Relaxed structures from a DFT study of interstitial B in Ge4Se3S (P-1)

They can include metastable forms and reference structures, such as a clean host or a free molecule. Learned potentials proposed many of the starting structures, and made any amorphous part.

A periodic cell (BGe32S8Se24, charge +1), relaxed in r2SCAN+rVV10:
65
Lattice="-11.7588 0.0165 -0.0215 3.5389 -2.9523 -10.8487 -3.7098 -11.5476 0.0072" pbc="T T T"
Ge -11.897 -13.337 -9.667
Ge -5.854 -13.461 -9.458
Ge -1.11 -7.652 -9.497
Ge -3.436 -10.567 -9.392
Ge -9.337 -10.475 -9.434
Ge -6.974 -7.607 -9.448
Ge -4.568 -4.807 -9.425
Ge 1.224 -4.766 -9.431
Se -2.618 -13.744 -9.26
Se -1.303 -5.121 -9.295
Se -8.414 -13.807 -9.239
Se -5.943 -10.936 -9.17
Se -0.11 -10.837 -9.196
Se -3.601 -8.024 -9.193
Se -9.461 -7.948 -9.126
Se -7.071 -5.082 -9.125
S -10.431 -4.996 -7.051
Se -7.795 -2.083 -7.125
S -8.869 -10.905 -7.036
S -3.019 -10.875 -7.012
Se -0.728 -7.958 -6.975
S -4.002 -5.168 -7.035
Se -1.74 -2.275 -6.97
Ge -9.05 -13.284 -6.908
Se -6.536 -8.002 -6.948
Ge -2.951 -13.314 -6.733
Ge -6.466 -10.547 -6.686
Ge -0.643 -10.499 -6.672
Ge -4.027 -7.632 -6.681
Ge -1.367 -4.814 -6.741
Ge -7.717 -4.599 -6.687
Ge -10.043 -7.349 -6.612
Ge -5.469 -3.947 -5.63
Ge -12.746 -12.641 -4.142
Ge -4.373 -9.773 -4.116
Ge -10.235 -9.663 -4.136
Ge -2.016 -6.945 -4.071
Ge -7.835 -6.828 -4.074
Ge 0.423 -3.971 -4.106
Ge -3.147 -1.299 -4.08
Se -10.213 -12.229 -3.909
S -8.943 -3.543 -3.887
Se -4.354 -12.321 -3.804
S -1.985 -9.383 -3.786
S -7.832 -9.264 -3.799
Se -11.226 -6.492 -3.822
Se -5.196 -6.358 -3.683
B -4.848 -4.284 -3.641
S -3.03 -3.748 -3.539
Se -5.859 -3.608 -1.935
Se -10.768 -9.354 -1.639
Se -4.893 -9.371 -1.619
Se -8.304 -6.401 -1.601
Ge -8.391 -3.868 -1.553
Se -11.743 -3.602 -1.604
Se -9.445 -0.675 -1.647
Se -3.583 -0.648 -1.649
Se -2.346 -6.559 -1.508
Ge -6.057 -1.104 -1.458
Ge -13.3 -9.683 -1.442
Ge -7.433 -9.653 -1.431
Ge -10.81 -6.822 -1.308
Ge -0.174 -1.087 -1.306
Ge -4.855 -6.876 -1.14
Ge -2.448 -4.039 -1.141

A periodic cell (BGe32S8Se24, atomic moments summing to 0.6 μB), relaxed in r2SCAN+rVV10:
65
Lattice="-11.7588 0.0165 -0.0215 3.5389 -2.9523 -10.8487 -3.7098 -11.5476 0.0072" pbc="T T T"
Ge -11.729 -13.354 -9.537
Ge -5.878 -13.43 -9.518
Ge -6.977 -7.6 -9.525
Ge -1.101 -7.628 -9.54
Ge -9.333 -10.506 -9.446
Ge -3.425 -10.54 -9.428
Ge -4.543 -4.776 -9.425
Ge 1.343 -4.766 -9.449
Se -2.497 -13.759 -9.265
Se -5.947 -10.891 -9.279
Se -8.368 -13.788 -9.22
Se -0.077 -10.852 -9.178
Se -9.476 -7.972 -9.234
Se -3.596 -8.014 -9.241
Se -7.055 -5.088 -9.186
Se -1.182 -5.103 -9.216
S -8.859 -10.863 -7.078
S -3.013 -10.867 -7.053
S -9.991 -5.044 -7.081
Se -6.551 -7.972 -7.026
Se -0.682 -7.939 -7.02
S -4.074 -5.131 -7.049
Se -1.752 -2.197 -7.026
Se -7.638 -2.14 -7.03
Ge -6.465 -10.514 -6.804
Ge -9.932 -7.453 -6.75
Ge -8.83 -13.27 -6.718
Ge -2.956 -13.271 -6.724
Ge -0.614 -10.471 -6.659
Ge -4.031 -7.548 -6.728
Ge -7.607 -4.686 -6.673
Ge -1.687 -4.748 -6.719
Ge -2.044 -6.966 -4.16
Ge -5.44 -4.035 -4.156
Ge -12.689 -12.598 -4.116
Ge -4.361 -9.713 -4.118
Ge -10.456 -9.56 -4.084
Ge -8.099 -6.714 -4.126
Ge 0.43 -3.907 -4.148
Ge -3.166 -1.255 -4.088
Se -4.336 -12.282 -3.872
S -7.177 -9.955 -3.876
B -8.455 -8.812 -3.905
Se -11.286 -6.455 -3.869
Se -10.179 -12.143 -3.839
S -1.915 -9.366 -3.798
Se -5.497 -6.55 -3.82
S -3.05 -3.708 -3.793
S -8.951 -3.473 -3.818
Se -11.852 -3.572 -1.673
Se -6.013 -3.562 -1.678
Se -4.72 -9.417 -1.566
Se -10.768 -9.267 -1.622
Se -2.477 -6.527 -1.643
Se -8.424 -6.359 -1.645
Se -9.44 -0.619 -1.629
Se -3.491 -0.886 -1.547
Ge -13.302 -9.627 -1.439
Ge -2.614 -3.988 -1.425
Ge -8.538 -3.822 -1.446
Ge -0.181 -1.053 -1.372
Ge -4.972 -6.877 -1.322
Ge -10.912 -6.736 -1.338
Ge -6.049 -1.055 -1.35
Ge -7.172 -9.932 -1.217

A periodic cell (BGe32S8Se24, atomic moments summing to 0.6 μB), relaxed in r2SCAN+rVV10:
65
Lattice="-11.7588 0.0165 -0.0215 3.5389 -2.9523 -10.8487 -3.7098 -11.5476 0.0072" pbc="T T T"
Ge -9.314 -10.509 -9.735
Ge -11.757 -13.407 -9.572
Ge -1.178 -7.531 -9.602
Ge -6.997 -7.618 -9.496
Ge -5.868 -13.397 -9.438
Se -0.062 -10.849 -9.394
Ge -4.583 -4.803 -9.358
Se -2.507 -13.676 -9.293
Ge -3.387 -10.545 -9.309
Ge 1.328 -4.7 -9.328
Se -9.49 -8.064 -9.24
Se -3.642 -7.99 -9.195
Se -1.234 -5.034 -9.214
Se -8.362 -13.816 -9.117
Se -7.121 -5.103 -9.143
Se -5.915 -10.873 -9.032
S -8.91 -10.996 -7.187
Se -0.749 -7.863 -7.053
S -2.765 -10.917 -6.976
Ge -0.418 -10.272 -7.03
Se -6.592 -7.947 -6.967
S -4.102 -5.128 -7.001
S -10.139 -4.741 -7.01
Se -1.656 -2.205 -6.951
Se -7.638 -2.094 -7.044
Ge 0.923 -1.926 -6.75
Ge -9.986 -7.905 -6.734
Ge -4.045 -7.536 -6.683
Ge -1.687 -4.732 -6.699
Ge -7.816 -4.644 -6.66
Ge -6.459 -10.429 -6.561
Ge -5.151 -1.884 -6.645
B -10.206 -10.001 -6.301
Ge -4.284 -9.821 -4.161
Ge -7.994 -6.943 -4.165
Ge -10.192 -9.949 -4.15
Ge -2.023 -7.002 -4.15
Ge -11.357 -4.049 -4.131
Ge -5.478 -4.001 -4.128
Ge -9.034 -1.195 -4.11
Ge -3.116 -1.196 -4.114
S -7.888 -9.409 -3.854
Se -5.45 -6.541 -3.863
Se -10.174 -12.404 -3.795
Se -4.293 -12.335 -3.784
S -1.92 -9.401 -3.771
Se -11.278 -6.601 -3.814
S -8.975 -3.595 -3.777
S -3.096 -3.603 -3.784
Se -4.935 -9.391 -1.702
Se -2.519 -6.492 -1.668
Se -8.376 -6.51 -1.609
Se -11.883 -3.62 -1.621
Se -6.012 -3.625 -1.61
Se -9.416 -0.723 -1.604
Se -3.558 -0.726 -1.611
Ge -7.447 -9.743 -1.452
Ge -13.271 -9.732 -1.388
Se -10.785 -9.386 -1.444
Ge -5.031 -6.869 -1.376
Ge -8.534 -3.979 -1.39
Ge -2.645 -3.961 -1.411
Ge -10.862 -6.885 -1.29
Ge -6.06 -1.099 -1.281
Ge -0.163 -1.11 -1.277

A periodic cell (BGe32S8Se24, charge -1), relaxed in r2SCAN+rVV10:
65
Lattice="-11.7588 0.0165 -0.0215 3.5389 -2.9523 -10.8487 -3.7098 -11.5476 0.0072" pbc="T T T"
Ge -11.775 -13.392 -9.534
Ge -5.893 -13.428 -9.532
Ge -6.952 -7.682 -9.533
Ge -1.052 -7.616 -9.509
Ge -9.336 -10.565 -9.434
Ge -3.427 -10.549 -9.426
Ge -4.492 -4.797 -9.423
Ge 1.345 -4.769 -9.438
Se -7.017 -5.14 -9.294
Se -8.388 -13.811 -9.229
Se -2.511 -13.784 -9.2
Se -5.957 -10.897 -9.208
Se -0.087 -10.9 -9.18
Se -9.446 -8.033 -9.219
Se -3.572 -8.003 -9.245
Se -1.15 -5.099 -9.173
S -9.938 -5.108 -7.083
S -4.092 -5.112 -7.052
S -8.87 -10.92 -7.049
S -3.01 -10.856 -7.038
Se -6.532 -7.994 -7.03
Se -0.668 -7.948 -6.996
Se -7.637 -2.221 -7.037
Se -1.761 -2.182 -7.024
Ge -7.546 -4.765 -6.814
Ge -8.826 -13.337 -6.709
Ge -2.965 -13.263 -6.692
Ge -6.482 -10.538 -6.711
Ge -9.917 -7.516 -6.709
Ge -4.019 -7.514 -6.717
Ge -12.38 -10.498 -6.647
Ge -1.674 -4.704 -6.613
Ge -12.894 -12.554 -4.165
Ge -10.205 -9.854 -4.161
Ge -4.352 -9.692 -4.155
Ge -3.127 -1.229 -4.152
Ge -7.976 -7.018 -4.096
Ge -1.995 -6.847 -4.095
Ge -5.491 -3.92 -4.136
Ge 0.243 -3.801 -4.12
Se -4.315 -12.254 -3.858
Se -5.429 -6.502 -3.878
S -8.216 -4.232 -3.919
B -9.55 -3.075 -3.922
Se -10.288 -12.363 -3.809
S -7.825 -9.533 -3.802
S -1.974 -9.274 -3.804
Se -11.25 -6.382 -3.847
S -2.983 -3.615 -3.804
Se -10.789 -9.363 -1.685
Se -4.88 -9.371 -1.662
Se -11.847 -3.499 -1.658
Se -9.509 -0.595 -1.687
Se -8.278 -6.68 -1.552
Se -2.474 -6.42 -1.608
Se -5.813 -3.673 -1.577
Se -3.543 -0.783 -1.633
Ge -7.403 -9.785 -1.452
Ge -13.322 -9.616 -1.462
Ge -10.829 -6.854 -1.36
Ge -4.974 -6.828 -1.379
Ge -8.303 -4.147 -1.407
Ge -2.625 -3.868 -1.445
Ge -6.039 -1.139 -1.312
Ge -0.234 -1.001 -1.34

A periodic cell (BGe32S8Se24, charge -1), relaxed in r2SCAN+rVV10:
65
Lattice="-11.7588 0.0165 -0.0215 3.5389 -2.9523 -10.8487 -3.7098 -11.5476 0.0072" pbc="T T T"
Ge -4.792 -4.522 -10.253
Ge -5.929 -13.413 -9.506
Ge -11.82 -13.345 -9.488
Ge -1.127 -7.673 -9.49
Ge -6.983 -7.507 -9.516
Ge -3.535 -10.55 -9.379
Ge 1.217 -4.774 -9.404
Se -2.562 -13.724 -9.288
Ge -9.342 -10.345 -9.286
Se -9.51 -7.762 -9.289
Se -1.337 -5.152 -9.314
Se -8.42 -13.746 -9.239
Se -0.14 -10.831 -9.212
Se -3.609 -8.022 -9.179
Se -7.086 -4.998 -9.229
Se -6.055 -10.909 -9.131
S -3.989 -5.224 -7.099
S -3.032 -10.909 -7.032
S -9.106 -10.403 -6.971
Se -0.678 -7.987 -6.986
Se -6.532 -7.89 -6.996
S 1.302 -4.956 -7.048
Se -1.712 -2.296 -7.008
Se -7.652 -2.136 -6.973
Ge -2.936 -13.338 -6.809
Ge -9.936 -7.266 -6.763
Ge -1.384 -4.836 -6.753
Ge -0.63 -10.511 -6.741
Ge -4.043 -7.581 -6.652
Ge -7.259 -4.724 -6.702
Ge -5.001 -2.095 -6.712
Ge -6.792 -10.437 -6.646
B -5.249 -4.167 -6.29
Ge -8.837 -1.32 -4.687
Ge -10.271 -9.734 -4.218
Ge -7.924 -6.916 -4.224
Ge -5.061 -4.27 -4.175
Ge 0.429 -4.031 -4.191
Ge -3.039 -1.225 -4.226
Ge -4.356 -9.803 -4.136
Ge -2.04 -6.995 -4.126
Se -10.116 -12.287 -4.001
S -8.909 -3.668 -3.991
Se -4.257 -12.343 -3.789
S -7.887 -9.319 -3.831
Se -5.321 -6.669 -3.768
Se -11.276 -6.538 -3.817
S -1.991 -9.399 -3.749
S -2.872 -3.664 -3.721
Se -5.958 -3.59 -1.93
Se -10.766 -9.388 -1.654
Se -8.344 -6.439 -1.664
Se -11.759 -3.623 -1.658
Se -9.454 -0.68 -1.664
Se -3.588 -0.675 -1.692
Se -4.904 -9.419 -1.621
Se -2.431 -6.535 -1.573
Ge -8.488 -3.909 -1.631
Ge -6.068 -1.056 -1.527
Ge -13.285 -9.695 -1.381
Ge -7.448 -9.699 -1.447
Ge -10.828 -6.851 -1.293
Ge -2.499 -4.014 -1.275
Ge -0.18 -1.12 -1.276
Ge -4.924 -6.913 -1.208

A periodic cell (BGe32S8Se24, charge -1), relaxed in r2SCAN+rVV10:
65
Lattice="-11.7588 0.0165 -0.0215 3.5389 -2.9523 -10.8487 -3.7098 -11.5476 0.0072" pbc="T T T"
Ge -11.794 -13.346 -9.515
Ge -1.072 -7.675 -9.477
Ge -6.953 -7.528 -9.491
Ge -4.493 -4.8 -9.466
Ge -5.907 -13.43 -9.439
Ge 1.255 -4.72 -9.389
Se -2.561 -13.687 -9.28
Ge -3.535 -10.599 -9.32
Se -9.48 -7.719 -9.26
Se -1.28 -5.14 -9.337
Se -0.117 -10.817 -9.176
Ge -9.342 -10.295 -9.246
Se -3.572 -8.048 -9.202
Se -7.003 -5.038 -9.164
Se -8.366 -13.855 -9.148
Se -6.067 -10.921 -9.057
S -3.993 -5.223 -7.097
S -3.008 -10.901 -6.988
Se -0.642 -7.987 -6.972
Se -6.49 -7.873 -6.968
S 1.224 -4.896 -7.021
Se -1.678 -2.32 -6.979
Se -7.719 -2.113 -7.035
S -9.131 -10.189 -6.903
Ge -2.891 -13.351 -6.755
Ge -1.27 -4.851 -6.758
Ge -8.843 -13.24 -6.676
Ge -12.362 -10.512 -6.707
Ge -3.986 -7.612 -6.702
Ge -9.903 -7.299 -6.727
Ge -7.643 -4.735 -6.708
Ge -6.791 -10.392 -6.579
Ge -5.438 -4.012 -5.75
Ge -10.279 -9.679 -4.152
Ge -3.155 -1.371 -4.202
Ge -9.039 -1.14 -4.208
Ge -4.38 -9.792 -4.134
Ge -2.023 -6.961 -4.076
Ge -7.81 -6.839 -4.085
Ge 0.409 -4.017 -4.109
Se -10.216 -12.248 -3.943
S -8.966 -3.581 -3.9
Se -4.377 -12.355 -3.832
S -2.003 -9.387 -3.761
S -7.863 -9.261 -3.791
Se -11.232 -6.523 -3.781
B -4.903 -4.394 -3.742
Se -5.197 -6.47 -3.645
S -3.076 -3.832 -3.611
Se -5.875 -3.664 -2.004
Se -9.463 -0.706 -1.668
Se -3.581 -0.705 -1.715
Se -10.778 -9.385 -1.61
Se -4.906 -9.431 -1.632
Se -8.301 -6.446 -1.589
Ge -8.388 -3.913 -1.57
Se -11.787 -3.606 -1.628
Se -2.355 -6.587 -1.495
Ge -6.046 -1.153 -1.494
Ge -13.307 -9.73 -1.405
Ge -7.442 -9.721 -1.428
Ge -10.812 -6.85 -1.268
Ge -0.197 -1.092 -1.322
Ge -2.512 -4.062 -1.213
Ge -4.865 -6.938 -1.134

A periodic cell (BGe32S8Se24, atomic moments summing to 0.6 μB), relaxed in r2SCAN+rVV10:
65
Lattice="-11.7588 0.0165 -0.0215 3.5389 -2.9523 -10.8487 -3.7098 -11.5476 0.0072" pbc="T T T"
Ge -11.841 -13.344 -9.602
Ge -5.886 -13.463 -9.463
Ge -1.112 -7.667 -9.504
Ge -6.985 -7.571 -9.462
Ge -3.457 -10.581 -9.375
Ge -9.336 -10.388 -9.392
Ge -4.566 -4.79 -9.42
Ge 1.216 -4.757 -9.416
Se -1.319 -5.138 -9.317
Se -8.396 -13.812 -9.193
Se -2.583 -13.73 -9.25
Se -5.975 -10.934 -9.155
Se -0.11 -10.833 -9.193
Se -3.6 -8.037 -9.197
Se -9.485 -7.848 -9.181
Se -7.069 -5.066 -9.123
Se -7.75 -2.07 -7.089
S -3.004 -10.905 -7.009
S -8.95 -10.64 -7.034
Se -0.708 -7.982 -6.982
Se -6.522 -7.942 -6.96
S -4.025 -5.208 -7.04
S 1.265 -4.989 -7.027
Se -1.727 -2.292 -6.977
Ge -8.947 -13.225 -6.77
Ge -2.935 -13.333 -6.727
Ge -6.575 -10.477 -6.684
Ge -0.625 -10.516 -6.682
Ge -4.017 -7.633 -6.675
Ge -10.023 -7.318 -6.659
Ge -1.346 -4.826 -6.75
Ge -7.677 -4.61 -6.668
Ge -5.455 -4.001 -5.668
Ge -12.744 -12.646 -4.161
Ge -10.229 -9.661 -4.156
Ge -4.369 -9.775 -4.12
Ge -2.021 -6.95 -4.078
Ge -7.798 -6.829 -4.088
Ge 0.412 -3.986 -4.102
Ge -3.153 -1.326 -4.136
Se -10.212 -12.23 -3.923
S -8.96 -3.542 -3.89
Se -4.359 -12.338 -3.828
S -1.984 -9.376 -3.773
S -7.828 -9.26 -3.79
Se -11.229 -6.501 -3.814
B -4.889 -4.348 -3.672
Se -5.191 -6.433 -3.625
S -3.067 -3.784 -3.571
Se -5.867 -3.629 -1.95
Se -9.454 -0.688 -1.654
Se -3.581 -0.683 -1.678
Se -10.754 -9.354 -1.642
Se -4.879 -9.402 -1.617
Se -8.298 -6.432 -1.606
Ge -8.387 -3.9 -1.563
Se -11.766 -3.596 -1.611
Se -2.336 -6.565 -1.504
Ge -6.053 -1.119 -1.467
Ge -13.282 -9.699 -1.423
Ge -7.417 -9.691 -1.426
Ge -10.805 -6.824 -1.301
Ge -0.189 -1.08 -1.317
Ge -2.48 -4.042 -1.176
Ge -4.839 -6.915 -1.109

A periodic cell (BGe72S18Se54, atomic moments summing to 0.6 μB), relaxed in r2SCAN+rVV10:
145
Lattice="7.2487 8.5952 -10.8559 7.1351 8.7137 10.8612 10.3895 -8.62 10.8881" pbc="T T T"
S 5.495 6.428 -7.04
Se 7.863 9.345 -6.95
Ge 7.881 6.781 -6.706
Ge 10.395 9.573 -6.713
Ge 7.547 4.67 -4.119
Ge 10.057 7.592 -4.102
Ge 12.384 10.397 -4.027
Se 10.079 5.042 -3.851
S 12.436 7.959 -3.768
Se 9.199 10.864 -3.663
S 11.347 13.519 -3.585
Se 10.577 2.134 -1.674
Se 4.66 2.228 -1.653
Se 13.011 5.04 -1.626
Se 7.083 5.132 -1.627
Se 9.519 7.898 -1.606
Ge 2.129 1.91 -1.454
Se 12.046 10.743 -1.488
Ge 13.914 1.829 -1.43
Ge 8.046 1.866 -1.444
Ge 4.577 4.769 -1.37
Ge 12.871 7.585 -1.402
Ge 6.971 7.666 -1.431
Ge 10.5 4.674 -1.347
Ge 9.531 10.393 -1.152
Ge 11.896 13.281 -1.206
Ge 6.037 1.107 1.347
Ge 11.88 1.082 1.321
Ge 16.659 6.884 1.303
Ge 17.819 1.104 1.441
Ge 8.482 3.942 1.432
Ge 14.235 3.921 1.435
Ge 10.836 6.834 1.385
Ge 15.661 12.637 1.376
Ge 13.298 9.695 1.477
Se 3.53 0.748 1.63
Se 9.393 0.684 1.606
Se 11.684 3.619 1.561
Se 8.321 6.481 1.648
Se 14.153 6.492 1.591
Se 16.604 9.427 1.617
Se 15.318 0.735 1.672
Se 5.927 3.636 1.666
Se 10.755 9.374 1.691
Se 13.158 12.246 1.673
Se 15.543 15.175 1.664
Se 17.721 3.643 1.75
S 10.019 -2.198 3.794
S 4.118 -2.131 3.793
Se 12.281 0.72 3.827
Se 6.447 0.761 3.846
S 3.155 3.501 3.795
S 8.89 3.57 3.781
S 14.402 3.632 3.772
Se 17.001 6.609 3.826
S 13.726 9.341 3.829
S 7.826 9.36 3.829
Se 5.373 6.504 3.888
Se 11.258 6.486 3.87
Se 16.102 12.282 3.856
Ge 6.487 -1.789 4.125
Ge 12.394 -1.816 4.115
Ge 8.969 1.158 4.098
Ge 14.754 1.286 4.141
Ge 11.343 3.928 4.081
Ge 7.904 6.933 4.137
Ge 13.778 6.896 4.096
Ge 19.52 7.026 4.133
Ge 16.115 9.728 4.117
Ge 5.59 3.976 4.159
Ge 17.101 4.067 4.195
Ge 10.205 9.74 4.17
Ge 12.692 12.721 4.159
Ge 19.357 4.731 5.223
Ge 6.193 -3.961 6.733
Ge 8.674 -0.986 6.729
Ge 14.55 -0.933 6.745
Ge 10.995 1.833 6.736
Ge 13.446 4.794 6.681
Ge 9.874 7.612 6.749
Ge 15.754 7.616 6.705
Ge 12.334 10.593 6.727
Ge 18.244 10.555 6.692
Ge 12.039 -3.935 6.754
Ge 16.976 1.874 6.782
Ge 7.608 4.779 6.751
Ge 21.636 7.408 6.769
Se 18.29 7.989 6.931
Se 8.721 -3.545 7.01
Se 14.571 -3.499 7.025
Se 7.673 2.231 7.037
Se 13.529 2.246 7.009
S 15.837 5.175 6.984
Se 12.386 8.043 7.005
S 11.056 -0.599 7.058
S 16.955 -0.556 7.083
S 9.977 5.185 7.072
S 20.63 10.914 7.058
S 14.718 10.962 7.06
B 19.914 4.325 7.203
Se 18.934 5.031 8.92
Se 9.194 -6.427 9.229
Se 8.152 -0.648 9.223
Se 14.011 -0.614 9.238
Se 10.593 2.278 9.23
Se 16.442 2.28 9.248
Se 7.11 5.137 9.241
Se 12.974 5.155 9.168
Se 15.32 8.05 9.203
Se 21.217 7.992 9.224
Se 9.417 8.085 9.232
Se 11.612 -3.49 9.251
Ge 16.399 4.81 9.306
Ge 11.475 -0.94 9.432
Ge 10.45 4.821 9.44
Ge 18.738 7.551 9.391
Ge 9.096 -3.88 9.509
Ge 8.084 1.897 9.532
Ge 13.926 1.923 9.521
Ge 6.922 7.678 9.504
Ge 12.826 7.682 9.496
Ge 14.27 4.075 12.169
Ge 12.966 -4.633 12.254
Ge 15.323 -1.75 12.275
Ge 11.894 1.229 12.31
Ge 20.2 3.986 12.261
Ge 10.818 6.923 12.297
Ge 16.706 6.87 12.286
Ge 22.61 6.906 12.342
Ge 17.763 1.079 12.35
Se 11.746 3.783 12.369
Se 12.815 -2.133 12.542
Se 17.682 3.632 12.477
Se 20.082 6.529 12.502
Se 14.178 6.594 12.492
Se 15.225 0.777 12.58
S 12.197 1.183 14.668
Se 14.699 3.753 14.684
Se 20.558 3.674 14.764
Ge 11.395 4.06 14.901
Ge 14.566 1.233 15.042
Ge 17.22 4.096 14.958
Ge 16.833 1.937 17.601
Se 16.889 -0.646 17.888
S 19.221 2.341 17.933

A periodic cell (BGe72S18Se54, charge +3), relaxed in r2SCAN+rVV10:
145
Lattice="7.2487 8.5952 -10.8559 7.1351 8.7137 10.8612 10.3895 -8.62 10.8881" pbc="T T T"
Se 7.753 9.206 -7.066
Ge 8.134 6.62 -6.859
Ge 7.596 4.678 -4.072
Ge 9.989 7.589 -4.055
Ge 12.329 10.402 -4.07
Se 10.108 5.038 -3.827
S 12.376 7.991 -3.758
Se 4.678 2.225 -1.704
Se 10.594 2.162 -1.609
Se 7.129 5.022 -1.572
Se 13.012 5.074 -1.596
Se 11.892 10.866 -1.603
Ge 2.157 1.862 -1.468
Ge 13.914 1.854 -1.468
Se 9.55 7.956 -1.549
Ge 8.079 1.839 -1.371
Ge 4.609 4.743 -1.376
Ge 12.846 7.616 -1.377
Ge 11.775 13.409 -1.426
Ge 10.508 4.692 -1.326
Ge 9.368 10.496 -1.346
Ge 7.251 7.38 -0.586
Ge 17.831 1.048 1.261
Ge 6.001 1.076 1.347
Ge 11.9 1.075 1.322
Ge 10.938 6.877 1.322
Se 15.276 0.734 1.426
Ge 8.502 3.84 1.4
Ge 14.362 3.957 1.392
Ge 16.725 6.815 1.376
Ge 15.56 12.523 1.401
Ge 13.236 9.813 1.483
Se 5.97 3.61 1.626
Se 17.804 3.555 1.629
Se 8.396 6.434 1.621
Se 15.611 15.078 1.55
Se 3.487 0.696 1.704
Se 9.42 0.699 1.712
Se 11.851 3.598 1.654
Se 14.215 6.465 1.693
Se 16.619 9.337 1.663
Se 10.728 9.392 1.666
Se 13.067 12.316 1.917
S 4.128 -2.228 3.818
S 10.051 -2.213 3.827
Ge 14.84 1.145 3.77
S 14.896 3.45 3.816
S 3.14 3.566 3.824
S 8.912 3.606 3.793
Se 11.225 6.501 3.845
S 7.787 9.335 3.815
S 13.708 9.334 3.841
S 16.021 -1.893 3.865
Se 6.394 0.747 3.869
Se 12.445 0.684 3.861
Se 17.136 6.439 3.881
Se 16.063 12.247 3.893
Ge 12.438 -1.914 4.132
Ge 17.319 3.898 4.126
Ge 5.531 3.978 4.132
Ge 6.505 -1.826 4.158
Ge 3.334 1.226 4.229
Ge 8.93 1.201 4.208
Ge 11.301 3.962 4.15
Ge 13.744 6.921 4.193
Ge 19.653 6.912 4.17
Ge 7.833 6.958 4.197
Ge 10.172 9.645 4.158
Ge 16.103 9.682 4.155
B 16.318 -0.154 4.644
Ge 12.476 12.51 4.579
S 16.54 -0.31 6.513
Ge 9.885 7.58 6.741
Ge 12.448 10.544 6.731
Ge 18.243 10.528 6.742
Ge 6.184 -3.951 6.754
Ge 12.03 -3.992 6.752
Ge 8.643 -1.001 6.776
Ge 14.165 -0.942 6.761
Ge 10.971 1.799 6.77
Ge 16.774 2.143 6.777
Ge 7.572 4.772 6.757
Ge 13.473 4.777 6.759
Ge 19.362 4.758 6.773
Ge 15.795 7.573 6.759
Se 8.713 -3.551 7.022
Se 14.565 -3.495 7.004
Se 7.608 2.216 7.001
Se 13.513 2.21 7.011
Se 19.345 2.2 7.039
Se 12.426 8.021 6.979
Se 18.313 7.976 7.018
S 20.629 10.923 7.041
S 11.03 -0.616 7.1
S 15.851 5.149 7.11
S 21.742 5.129 7.098
S 9.967 5.157 7.062
S 14.78 10.949 7.1
Se 9.201 -6.426 9.216
Se 11.646 -3.539 9.243
Se 14.044 -0.646 9.249
Se 10.541 2.259 9.243
Se 7.057 5.112 9.241
Se 12.918 5.143 9.234
Se 9.476 8.032 9.226
Se 15.35 8.016 9.245
Se 21.22 8.015 9.236
Se 8.123 -0.653 9.259
Se 16.424 2.192 9.256
Se 18.82 5.101 9.257
Ge 10.392 4.805 9.434
Ge 9.129 -3.893 9.518
Ge 11.495 -0.998 9.482
Ge 8.027 1.886 9.518
Ge 13.896 1.897 9.521
Ge 16.299 4.763 9.491
Ge 6.965 7.649 9.476
Ge 18.713 7.637 9.521
Ge 12.839 7.674 9.507
Ge 14.253 4.021 12.222
Ge 13.081 -4.713 12.304
Ge 15.328 -1.744 12.264
Ge 11.891 1.087 12.306
Ge 17.75 1.106 12.345
Ge 20.216 3.946 12.25
Ge 10.898 6.854 12.301
Ge 16.717 6.868 12.324
Ge 22.624 6.885 12.269
Se 12.851 -2.167 12.509
Se 15.23 0.779 12.527
Se 11.74 3.637 12.496
Se 17.669 3.627 12.518
Se 20.127 6.488 12.516
Se 14.193 6.561 12.529
Se 15.751 -2.098 14.746
S 12.318 0.733 14.684
Se 14.659 3.685 14.73
Se 20.471 3.59 14.816
Ge 14.698 1.133 15.027
Ge 11.345 4.047 14.996
Ge 17.183 4.07 15.026
Ge 14.402 -1.046 17.61
Ge 16.863 1.929 17.595
Se 16.937 -0.632 17.869
S 19.253 2.303 17.93
